Relaxed surfaces of Mn10Sb7Ca4Sn3K6 (P4mm)

Miller indices refer to the conventional cell with roughly a = 4.4 Å, c = 38.7 Å. A slab's termination, or an adsorbate's site, needn't be the most stable one. Unless it was free, the lattice is the bulk crystal's, which may come from another functional.

A (001) slab (8 Ca, 12 K, 20 Mn, 14 Sb and 6 Sn atoms), relaxed in PBEsol with the first 52 atoms held:
60
Lattice="4.4292 0 0 0 4.4292 0 0 0 91.7886" pbc="T T F"
Sn 2.215 2.215 12.276
Ca 0 0 12.977
Ca 2.215 2.215 15.553
Sb 0 0 16.285
Mn 2.215 0 17.886
Mn 0 2.215 17.886
Sb 2.215 2.215 19.402
K 0 0 20.775
K 2.215 2.215 23.304
Sb 0 0 24.636
Mn 2.215 0 26.179
Mn 0 2.215 26.179
Sb 2.215 2.215 27.72
K 0 0 29.076
K 2.215 2.215 31.611
Sb 0 0 32.948
Mn 2.215 0 34.479
Mn 0 2.215 34.479
Sn 2.215 2.215 36.081
Ca 0 0 36.833
Ca 2.215 2.215 39.4
Sn 0 0 40.152
Mn 2.215 0 41.754
Mn 0 2.215 41.754
Sb 2.215 2.215 43.285
K 0 0 44.621
K 2.215 2.215 47.167
Sb 0 0 48.52
Mn 2.215 0 50.048
Mn 0 2.215 50.048
Sn 2.215 2.215 51.663
Ca 0 0 52.365
Ca 2.215 2.215 54.94
Sb 0 0 55.672
Mn 2.215 0 57.273
Mn 0 2.215 57.273
Sb 2.215 2.215 58.79
K 0 0 60.162
K 2.215 2.215 62.691
Sb 0 0 64.023
Mn 2.215 0 65.567
Mn 0 2.215 65.567
Sb 2.215 2.215 67.107
K 0 0 68.463
K 2.215 2.215 70.998
Sb 0 0 72.335
Mn 2.215 0 73.866
Mn 0 2.215 73.866
Sn 2.215 2.215 75.468
Ca 0 0 76.22
Ca 2.215 2.215 78.788
Sn 0 0 79.539
K 2.215 2.215 7.776
Sb 0 0 9.133
Mn 2.215 0 10.664
Mn 0 2.215 10.664
Mn 2.215 0 81.14
Mn 0 2.215 81.14
Sb 2.215 2.215 82.67
K 0 0 84.02

A (001) slab (8 Ca, 12 K, 20 Mn, 14 Sb and 6 Sn atoms), relaxed in PBEsol with the first 52 atoms held:
60
Lattice="4.4292 0 0 0 4.4292 0 0 0 91.7993" pbc="T T F"
Sn 2.215 2.215 12.25
Ca 0 0 13.002
Ca 2.215 2.215 15.569
Sn 0 0 16.321
Mn 2.215 0 17.923
Mn 0 2.215 17.923
Sb 2.215 2.215 19.454
K 0 0 20.79
K 2.215 2.215 23.336
Sb 0 0 24.688
Mn 2.215 0 26.217
Mn 0 2.215 26.217
Sn 2.215 2.215 27.832
Ca 0 0 28.534
Ca 2.215 2.215 31.109
Sb 0 0 31.841
Mn 2.215 0 33.442
Mn 0 2.215 33.442
Sb 2.215 2.215 34.958
K 0 0 36.331
K 2.215 2.215 38.86
Sb 0 0 40.192
Mn 2.215 0 41.735
Mn 0 2.215 41.735
Sb 2.215 2.215 43.276
K 0 0 44.632
K 2.215 2.215 47.167
Sb 0 0 48.504
Mn 2.215 0 50.035
Mn 0 2.215 50.035
Sn 2.215 2.215 51.637
Ca 0 0 52.389
Ca 2.215 2.215 54.956
Sn 0 0 55.708
Mn 2.215 0 57.31
Mn 0 2.215 57.31
Sb 2.215 2.215 58.841
K 0 0 60.177
K 2.215 2.215 62.723
Sb 0 0 64.076
Mn 2.215 0 65.604
Mn 0 2.215 65.604
Sn 2.215 2.215 67.219
Ca 0 0 67.921
Ca 2.215 2.215 70.496
Sb 0 0 71.228
Mn 2.215 0 72.829
Mn 0 2.215 72.829
Sb 2.215 2.215 74.346
K 0 0 75.718
K 2.215 2.215 78.247
Sb 0 0 79.579
K 2.215 2.215 7.769
Sb 0 0 9.12
Mn 2.215 0 10.65
Mn 0 2.215 10.65
Mn 2.215 0 81.122
Mn 0 2.215 81.121
Sb 2.215 2.215 82.663
K 0 0 84.015
